Relaxed structures: Pnma YF3(101) on R-3m KLuS2(0001)

1 cell of YF3(101) on 4 of KLuS2(0001), with [010] along [1-100]; the film is strained by +1.9% and −0.5% in the plane and −0.4% along its normal. The learned potential PET-MAD placed the film on the substrate, for up to three pairs of terminations. DFT then relaxed up to 6 Å on each side of the interface, with the rest of the substrate held and the rest of the film rigid, and the same atoms of each slab alone.

The interface (72 F, 12 K, 12 Lu, 24 S and 24 Y atoms), relaxed in r2SCAN+rVV10:
144
Lattice="-5.8923 -3.4019 0 3.9282 -6.8038 0 0 0 57.6" pbc="T T F"
K -0.019 -6.817 6.846
K -1.984 -3.416 6.846
S -1.97 -7.94 8.734
S -3.934 -4.538 8.734
S 0.002 -4.534 8.716
S -1.962 -1.132 8.716
Lu -0.021 -9.082 10.197
Lu -1.985 -5.68 10.197
Lu 1.976 -5.664 10.172
Lu 0.012 -2.262 10.172
S 0.007 -6.799 11.648
S -1.957 -3.397 11.648
S 1.955 -3.407 11.652
S -0.009 -0.005 11.652
K -1.964 -7.938 13.779
K -3.928 -4.536 13.779
K 0 -4.536 13.779
K -1.964 -1.134 13.779
S -1.964 -5.67 15.954
S 1.964 -5.67 15.954
S -3.928 -2.268 15.954
S 0 -2.268 15.954
Lu 0 -6.804 17.405
Lu -1.964 -3.402 17.405
Lu 1.964 -3.402 17.405
Lu 0 0 17.405
S -1.964 -7.938 18.856
S -3.928 -4.536 18.856
S 0 -4.536 18.856
S -1.964 -1.134 18.856
K -1.964 -5.67 21.031
K 1.964 -5.67 21.031
K -3.928 -2.268 21.031
K 0 -2.268 21.031
S -0.04 -6.801 23.221
S 3.911 -6.804 23.206
S -1.982 -3.416 23.226
S 1.942 -3.392 23.215
Lu 1.955 -7.929 24.644
Lu -2.019 -7.943 24.671
Lu -3.971 -4.541 24.672
Lu -0.005 -4.53 24.676
S -0.058 -9.065 26.07
S 1.947 -5.687 26.081
S 0.009 -2.273 26.138
S -2.026 -5.661 26.18
K -2.032 -3.27 27.946
K 0.021 -6.823 27.976
F -2.904 -7.905 28.903
F -4.958 -4.502 29.501
F 2.149 -7.547 29.622
F -0.085 -8.81 29.674
Y -3.931 -6.326 30.016
Y -2.129 -9.524 30.147
F -2.463 -4.542 30.463
F -0.313 -3.317 30.451
F 1.482 -5.107 30.797
F -1.82 -6.971 30.873
Y -2.414 -2.179 31.166
Y -0.595 -5.293 31.614
F -4.369 -3.088 31.867
F -0.66 -0.93 31.855
F -4.106 -6.058 32.226
F 0.535 -7.265 32.266
F -1.615 -3.538 32.816
F -2.529 -8.774 33.116
F -1.53 -6.207 33.432
F 0.663 -4.952 33.421
Y -5.382 -3.832 33.716
Y -3.519 -7.045 34.167
F -3.775 -2.299 34.249
F -1.616 -1.054 34.251
F -3.384 -4.754 34.503
F 0.314 -2.623 34.504
Y 0.293 -6.854 34.671
Y -1.834 -3.166 35.111
F -1.688 -7.686 35.428
F 2 -5.553 35.43
F -0.724 -5.098 35.834
F -5.509 -3.606 35.976
F 1.029 -8.135 36.439
F -3.757 -6.643 36.584
F -2.79 -4.053 36.987
F -0.59 -2.783 36.985
Y -2.643 -8.574 37.302
F -1.111 -6.959 37.826
F 1.088 -5.685 37.826
Y -4.77 -4.888 37.754
F -0.685 -9.429 38.161
F 3.011 -7.298 38.16
Y -0.955 -4.695 38.231
Y 0.848 -7.812 38.681
F -2.933 -5.529 38.999
F 0.755 -3.396 39.001
F -1.969 -2.942 39.404
F -2.826 -8.253 39.546
F -0.216 -5.978 40.01
F -5.002 -4.487 40.154
F -0.107 -8.7 40.558
F 2.093 -7.43 40.555
Y -3.888 -6.417 40.873
Y -2.087 -9.535 41.324
F -2.356 -4.802 41.396
F -0.157 -3.528 41.397
F -1.93 -7.272 41.732
F 1.765 -5.141 41.731
Y -2.2 -2.538 41.801
Y -0.397 -5.656 42.252
F -4.178 -3.372 42.569
F -0.491 -1.239 42.571
F 0.714 -7.588 42.974
F -4.071 -6.096 43.117
F -1.462 -3.821 43.58
F -2.319 -9.133 43.724
F -1.353 -6.543 44.128
F 0.848 -5.273 44.126
Y -5.133 -4.26 44.443
Y -3.332 -7.378 44.895
F -3.602 -2.645 44.967
F -1.402 -1.371 44.967
F -3.185 -5.118 45.31
F 0.528 -2.973 45.308
Y 0.481 -7.18 45.354
Y -1.616 -3.549 45.855
F -1.491 -8.042 46.118
F 2.215 -5.9 46.118
F -0.519 -5.449 46.476
F -5.322 -3.931 46.783
F -2.739 -1.598 47.172
F -3.546 -7.006 47.33
F -2.594 -4.391 47.718
F -0.395 -3.121 47.716
Y -2.414 -8.967 47.944
F -1.053 -7.29 48.575
F 1.345 -5.903 48.573
Y -4.525 -5.312 48.553
F -4.476 -2.928 49.112
F -0.722 -0.759 49.109
Y -0.814 -4.935 49.214
Y 1.008 -8.089 49.351
F -2.806 -5.605 49.891
F 0.766 -3.545 49.888
F -1.899 -3.054 50.083
F 0.128 -6.566 50.667

The strained slab of Pnma YF3(101) alone (72 F and 24 Y atoms), relaxed in r2SCAN+rVV10:
96
Lattice="-5.8923 -3.4019 0 3.9282 -6.8038 0 0 0 35.84" pbc="T T F"
F -3.194 -7.704 7.072
F -5.112 -4.383 7.662
F -0.28 -8.639 7.827
F 2.05 -7.294 7.828
Y -4.084 -6.164 8.348
Y -2.266 -9.313 8.505
F -2.538 -4.509 8.604
F -0.398 -3.273 8.604
F -2.021 -6.95 9.139
F 1.458 -4.942 9.14
Y -2.486 -2.127 9.155
Y -0.67 -5.273 9.77
F -4.412 -3.052 9.998
F -0.724 -0.921 9.998
F 0.467 -7.24 10.38
F -4.256 -5.866 10.52
F -1.689 -3.509 10.924
F -2.572 -8.787 11.222
F -1.592 -6.198 11.593
F 0.591 -4.938 11.593
Y -5.401 -3.882 11.852
Y -3.568 -7.059 12.353
F -3.828 -2.316 12.398
F -1.652 -1.059 12.4
F -3.417 -4.772 12.703
F 0.269 -2.643 12.703
Y 0.252 -6.874 12.808
Y -1.877 -3.182 13.258
F -1.73 -7.703 13.576
F 1.958 -5.57 13.578
F -0.766 -5.115 13.981
F -5.551 -3.623 14.123
F 0.987 -8.151 14.587
F -3.799 -6.66 14.731
F -2.832 -4.07 15.135
F -0.632 -2.8 15.132
Y -2.685 -8.591 15.45
Y -4.812 -4.905 15.901
F -1.153 -6.976 15.973
F 1.046 -5.701 15.974
F -0.727 -9.446 16.309
F 2.969 -7.315 16.307
Y -0.997 -4.712 16.378
Y 0.806 -7.829 16.829
F -2.975 -5.546 17.146
F 0.712 -3.413 17.148
F -2.011 -2.958 17.551
F -2.868 -8.27 17.694
F -0.258 -5.995 18.157
F -5.044 -4.503 18.302
F -0.149 -8.717 18.705
F 2.051 -7.447 18.703
Y -3.93 -6.434 19.02
Y -2.129 -9.552 19.471
F -2.398 -4.819 19.544
F -0.199 -3.545 19.544
F -1.972 -7.289 19.879
F 1.723 -5.158 19.878
Y -2.242 -2.555 19.949
Y -0.439 -5.672 20.399
F -4.22 -3.389 20.717
F -0.533 -1.256 20.719
F 0.672 -7.605 21.122
F -4.113 -6.113 21.264
F -1.504 -3.838 21.728
F -2.361 -9.15 21.872
F -1.395 -6.56 22.276
F 0.806 -5.29 22.273
Y -5.175 -4.277 22.59
Y -3.374 -7.395 23.042
F -3.644 -2.662 23.114
F -1.444 -1.388 23.115
Y 0.439 -7.197 23.502
F -3.227 -5.135 23.458
F 0.486 -2.99 23.455
Y -1.658 -3.565 24.003
F -1.533 -8.059 24.265
F 2.173 -5.917 24.265
F -0.561 -5.466 24.624
F -5.364 -3.948 24.931
F -2.781 -1.615 25.319
F -3.588 -7.022 25.477
F -2.636 -4.407 25.866
F -0.437 -3.138 25.864
Y -2.456 -8.984 26.091
F -1.095 -7.307 26.722
F 1.302 -5.92 26.721
Y -4.567 -5.329 26.701
F -4.518 -2.945 27.26
F -0.764 -0.775 27.256
Y -0.856 -4.952 27.362
Y 0.966 -8.106 27.498
F -2.848 -5.622 28.038
F 0.724 -3.562 28.035
F -1.941 -3.071 28.23
F 0.086 -6.583 28.814
